Relaxed structures: P63/mmc RhTe(10-10) on P63/mmc Ta2AlC(0001)

4 cells of RhTe(10-10) on 11 of Ta2AlC(0001), with [1-210] along [5-4-10]; the film is strained by +2.5% and −4.1% in the plane and +1.1% along its normal. The learned potential PET-MAD placed the film on the substrate, for up to three pairs of terminations. DFT then relaxed up to 6 Å on each side of the interface, with the rest of the substrate held and the rest of the film rigid, and the same atoms of each slab alone.

The interface (22 Al, 22 C, 32 Rh, 44 Ta and 32 Te atoms), relaxed in r2SCAN+rVV10:
152
Lattice="-1.5339 7.9705 0 -10.7375 -2.6568 0 0 0 40.32" pbc="T T F"
Al -10.737 -0.891 6.843
Al -7.669 -0.891 6.843
Al -4.601 -0.891 6.843
Al -9.203 1.766 6.843
Al -6.135 1.766 6.843
Al -3.067 1.766 6.843
Al -10.737 4.423 6.843
Al -7.669 4.423 6.843
Al -4.601 4.423 6.843
Al -1.534 4.423 6.843
Al -3.067 7.08 6.843
Ta -9.205 -1.77 9.069
Ta -10.739 0.887 9.069
Ta -7.671 0.887 9.069
Ta -4.603 0.887 9.069
Ta -1.535 0.887 9.069
Ta -9.205 3.543 9.069
Ta -6.137 3.543 9.069
Ta -3.069 3.543 9.069
Ta -7.671 6.2 9.069
Ta -4.603 6.2 9.069
Ta -1.535 6.2 9.069
C -9.203 0 10.321
C -6.135 0 10.321
C -3.067 0 10.321
C 0.001 0 10.321
C -10.737 2.657 10.321
C -7.669 2.657 10.321
C -4.601 2.657 10.321
C -1.533 2.657 10.321
C -9.203 5.314 10.321
C -6.135 5.314 10.321
C -3.067 5.314 10.321
Ta -10.738 -0.886 11.589
Ta -7.67 -0.886 11.589
Ta -4.602 -0.886 11.589
Ta -9.204 1.771 11.589
Ta -6.136 1.771 11.589
Ta -3.068 1.771 11.589
Ta -10.737 4.428 11.589
Ta -7.67 4.428 11.589
Ta -4.602 4.428 11.589
Ta -1.534 4.428 11.589
Ta -3.068 7.085 11.589
Al -9.203 -1.771 13.808
Al -10.737 0.886 13.808
Al -7.67 0.886 13.808
Al -4.602 0.886 13.808
Al -1.534 0.886 13.808
Al -9.203 3.542 13.808
Al -6.136 3.542 13.808
Al -3.068 3.542 13.808
Al -7.67 6.199 13.808
Al -4.602 6.199 13.808
Al -1.534 6.199 13.808
Ta -7.666 -0.895 16.023
Ta -6.125 1.748 16.02
Ta -9.221 1.769 16.024
Ta -7.661 4.43 16.021
Ta -10.745 -0.905 16.055
Ta -4.587 -0.885 16.06
Ta -3.067 1.76 16.051
Ta -10.744 4.43 16.062
Ta -4.593 4.44 16.056
Ta -1.539 4.431 16.068
Ta -3.054 7.086 16.081
C -7.668 2.666 17.248
C -9.189 -0.007 17.267
C -6.131 -0.026 17.294
C -3.048 -0.005 17.342
C -4.61 2.645 17.266
C -10.766 2.663 17.305
C -1.533 2.671 17.294
C -9.187 5.318 17.28
C -6.148 5.314 17.299
C -3.051 5.326 17.345
C -1.532 7.947 17.365
Ta -9.2 -1.765 18.543
Ta -10.688 0.868 18.508
Ta -7.658 0.923 18.458
Ta -9.222 3.533 18.474
Ta -6.113 3.523 18.491
Ta -3.114 3.519 18.514
Ta -4.603 0.878 18.56
Ta -1.537 0.949 18.559
Ta -7.67 6.198 18.555
Ta -4.631 6.16 18.555
Ta -1.493 6.207 18.623
Rh -10.417 4.601 20.542
Rh -10.509 -1.008 20.643
Rh -4.571 -0.831 20.615
Rh -9.208 1.704 20.608
Rh -6.153 1.768 20.613
Rh -4.794 4.31 20.575
Rh -3.383 1.823 20.702
Te -1.56 3.712 20.835
Te -7.474 -0.517 20.88
Te -7.736 3.981 20.855
Te -3.356 7.334 20.873
Rh -1.377 5.963 22.152
Te -4.866 2.723 22.841
Te -9.659 -2.364 23.02
Te -10.2 1.776 23.18
Te -5.818 6.521 23.214
Te -1.897 1.513 24.207
Te -7.258 0.248 24.296
Te -8.016 4.215 24.28
Te -2.681 5.486 24.324
Rh -9.776 5.878 25.343
Rh -4.406 7.256 25.346
Rh -6.276 2.557 25.42
Rh -3.603 3.142 25.379
Rh -0.924 3.832 25.44
Rh -8.962 1.99 25.459
Rh -7.117 6.559 25.503
Rh -1.72 7.864 25.45
Te -9.967 -0.465 26.575
Te -4.598 0.864 26.575
Te -10.734 3.521 26.575
Te -5.365 4.849 26.575
Te -7.665 2.192 27.735
Te -2.296 3.52 27.735
Te -8.432 6.177 27.735
Te -3.063 7.505 27.735
Rh -8.623 -0.135 28.921
Rh -5.943 0.53 28.921
Rh -3.254 1.193 28.921
Rh -0.574 1.859 28.921
Rh -9.39 3.85 28.921
Rh -6.71 4.515 28.921
Rh -4.021 5.179 28.921
Rh -1.341 5.844 28.921
Te -10.35 1.524 30.03
Te -4.981 2.853 30.03
Te -11.117 5.51 30.03
Te -5.748 6.838 30.03
Te -7.281 0.194 31.287
Te -1.912 1.523 31.287
Te -8.048 4.18 31.287
Te -2.679 5.508 31.287
Rh -9.045 1.875 32.274
Rh -6.284 2.494 32.274
Rh -3.676 3.203 32.274
Rh -0.915 3.823 32.274
Rh -9.812 5.86 32.274
Rh -7.051 6.479 32.274
Rh -4.444 7.188 32.274
Rh -1.682 7.808 32.274
Te -9.965 -0.471 33.528
Te -4.597 0.857 33.528
Te -10.732 3.514 33.528
Te -5.364 4.842 33.528

The strained slab of P63/mmc RhTe(10-10) alone (32 Rh and 32 Te atoms), relaxed in r2SCAN+rVV10:
64
Lattice="-1.5339 7.9705 0 -10.7375 -2.6568 0 0 0 25.92" pbc="T T F"
Te -7.617 2.164 6.657
Te -2.248 3.493 6.657
Te -8.384 6.15 6.657
Te -3.015 7.478 6.657
Rh -8.556 -0.2 7.872
Rh -5.912 0.541 7.871
Rh -3.188 1.129 7.872
Rh -0.544 1.869 7.871
Rh -9.323 3.785 7.872
Rh -6.679 4.526 7.871
Rh -3.955 5.114 7.872
Rh -1.311 5.854 7.871
Te -10.302 1.499 8.848
Te -4.933 2.828 8.848
Te -11.069 5.485 8.848
Te -5.7 6.813 8.848
Te -7.234 0.171 10.089
Te -1.865 1.5 10.089
Te -8.001 4.157 10.089
Te -2.632 5.485 10.089
Rh -8.962 1.843 11.209
Rh -6.273 2.485 11.208
Rh -3.593 3.171 11.209
Rh -0.905 3.813 11.208
Rh -9.729 5.828 11.209
Rh -7.04 6.47 11.208
Rh -4.36 7.157 11.209
Rh -1.672 7.799 11.208
Te -9.919 -0.492 12.378
Te -4.55 0.836 12.378
Te -10.686 3.493 12.378
Te -5.317 4.821 12.378
Te -7.617 2.164 13.539
Te -2.248 3.492 13.539
Te -8.384 6.149 13.539
Te -3.015 7.478 13.539
Rh -8.575 -0.163 14.724
Rh -5.895 0.502 14.725
Rh -3.206 1.166 14.724
Rh -0.526 1.831 14.725
Rh -9.342 3.822 14.724
Rh -6.662 4.488 14.725
Rh -3.973 5.151 14.724
Rh -1.293 5.816 14.725
Te -10.302 1.497 15.834
Te -4.933 2.825 15.834
Te -11.069 5.482 15.834
Te -5.7 6.811 15.834
Te -7.232 0.167 17.091
Te -1.864 1.495 17.091
Te -7.999 4.152 17.091
Te -2.631 5.481 17.091
Rh -8.997 1.847 18.077
Rh -6.236 2.466 18.077
Rh -3.628 3.175 18.077
Rh -0.867 3.795 18.077
Rh -9.764 5.832 18.077
Rh -7.003 6.452 18.077
Rh -4.395 7.16 18.077
Rh -1.634 7.78 18.077
Te -9.917 -0.499 19.331
Te -4.548 0.829 19.331
Te -10.684 3.486 19.331
Te -5.315 4.815 19.331

The interface (22 Al, 22 C, 32 Rh, 44 Ta and 32 Te atoms), relaxed in r2SCAN+rVV10:
152
Lattice="-1.5339 7.9705 0 -10.7375 -2.6568 0 0 0 40.32" pbc="T T F"
Ta -10.733 -0.884 7.032
Ta -7.665 -0.884 7.032
Ta -4.597 -0.884 7.032
Ta -9.199 1.773 7.032
Ta -6.131 1.773 7.032
Ta -3.063 1.773 7.032
Ta -10.733 4.43 7.032
Ta -7.665 4.43 7.032
Ta -4.597 4.43 7.032
Ta -1.53 4.43 7.032
Ta -3.063 7.086 7.032
C -9.198 0 8.313
C -6.13 0 8.313
C -3.062 0 8.313
C -10.732 2.657 8.313
C -7.664 2.657 8.313
C -4.596 2.657 8.313
C -1.528 2.657 8.313
C -12.266 5.314 8.313
C -9.198 5.314 8.313
C -6.13 5.314 8.313
C -3.062 5.314 8.313
Ta -9.2 -1.77 9.574
Ta -10.734 0.886 9.574
Ta -7.666 0.886 9.574
Ta -4.598 0.886 9.574
Ta -1.53 0.886 9.574
Ta -9.2 3.543 9.574
Ta -6.132 3.543 9.574
Ta -3.064 3.543 9.574
Ta -7.666 6.2 9.574
Ta -4.598 6.2 9.574
Ta -1.53 6.2 9.574
Al -10.738 -0.886 11.781
Al -7.67 -0.886 11.781
Al -4.602 -0.886 11.781
Al -9.204 1.771 11.781
Al -6.136 1.771 11.781
Al -3.068 1.771 11.781
Al -10.737 4.428 11.781
Al -7.67 4.428 11.781
Al -4.602 4.428 11.781
Al -1.534 4.428 11.781
Al -3.068 7.085 11.781
Ta -9.203 -1.772 14.028
Ta -10.732 0.892 14.023
Ta -7.672 0.881 14.008
Ta -4.597 0.873 14.015
Ta -1.518 0.882 14.016
Ta -6.136 3.55 13.999
Ta -3.05 3.536 14.006
Ta -9.213 3.56 14.009
Ta -7.658 6.21 14.024
Ta -4.603 6.197 14.009
Ta -1.519 6.202 14.027
C -4.597 2.628 15.237
C -7.678 2.665 15.24
C -9.223 -0.009 15.282
C -6.126 -0.011 15.283
C -3.07 -0.004 15.257
C -10.744 2.669 15.287
C -1.514 2.653 15.272
C -12.254 5.297 15.288
C -9.217 5.322 15.28
C -6.131 5.331 15.293
C -3.067 5.291 15.259
Ta -10.734 -0.919 16.538
Ta -7.682 -0.875 16.514
Ta -9.208 1.773 16.49
Ta -6.168 1.772 16.487
Ta -3.041 1.765 16.508
Ta -7.687 4.434 16.489
Ta -4.604 4.37 16.474
Ta -1.542 4.413 16.544
Ta -3.076 7.063 16.471
Ta -4.572 -0.866 16.59
Ta -10.73 4.43 16.609
Al -10.735 0.995 18.664
Al -4.656 1.497 18.684
Al -6.35 3.548 18.686
Al -7.704 6.175 18.669
Al -1.635 6.269 18.691
Al -7.627 0.998 18.841
Al -2.892 3.57 18.847
Al -4.624 5.778 18.751
Al -2.29 0.374 18.854
Al -9.151 3.438 18.852
Al -8.968 -1.815 18.968
Rh -4.457 -0.542 19.917
Rh -4.645 3.889 20.536
Rh -7.348 -0.76 20.571
Rh -9.427 1.222 20.618
Rh -3.25 6.538 20.55
Te -0.529 1.609 20.667
Rh -7.529 3.042 20.734
Te -11.439 3.029 21.1
Te -5.498 1.437 21.321
Te -6.916 5.462 21.33
Rh -2.105 3.489 21.969
Rh -10.852 5.608 21.969
Te -8.491 -0.047 22.924
Te -3.751 5.234 22.954
Te -2.946 1.258 23.137
Te -9.101 3.986 23.142
Te -0.768 3.908 24.239
Te -12.196 5.294 24.237
Te -5.283 -1.26 24.296
Te -6.112 2.684 24.3
Rh -7.071 0.364 25.332
Rh -5.092 4.941 25.347
Rh -9.718 -0.392 25.394
Rh -4.37 1.056 25.434
Rh -1.661 1.67 25.44
Rh -10.485 3.653 25.422
Rh -7.802 4.438 25.392
Rh -2.429 5.643 25.352
Te -8.774 1.991 26.561
Te -3.405 3.319 26.561
Te -9.54 5.976 26.561
Te -4.172 7.305 26.561
Te -11.073 -0.667 27.722
Te -5.705 0.662 27.722
Te -11.84 3.318 27.722
Te -6.472 4.647 27.722
Rh -10.119 1.657 28.908
Rh -7.43 2.32 28.908
Rh -4.75 2.986 28.908
Rh -2.061 3.649 28.908
Rh -10.886 5.642 28.908
Rh -8.197 6.306 28.908
Rh -5.517 6.971 28.908
Rh -2.828 7.634 28.908
Te -8.39 -0.005 30.017
Te -3.021 1.323 30.017
Te -9.157 3.98 30.017
Te -3.788 5.308 30.017
Te -11.456 1.322 31.274
Te -6.087 2.65 31.274
Te -12.223 5.307 31.274
Te -6.854 6.635 31.274
Rh -9.693 -0.364 32.26
Rh -7.085 0.345 32.261
Rh -4.324 0.964 32.26
Rh -1.716 1.673 32.261
Rh -10.46 3.621 32.26
Rh -7.852 4.33 32.261
Rh -5.091 4.95 32.26
Rh -2.483 5.658 32.261
Te -8.772 1.984 33.514
Te -3.403 3.312 33.514
Te -9.539 5.969 33.514
Te -4.17 7.298 33.514
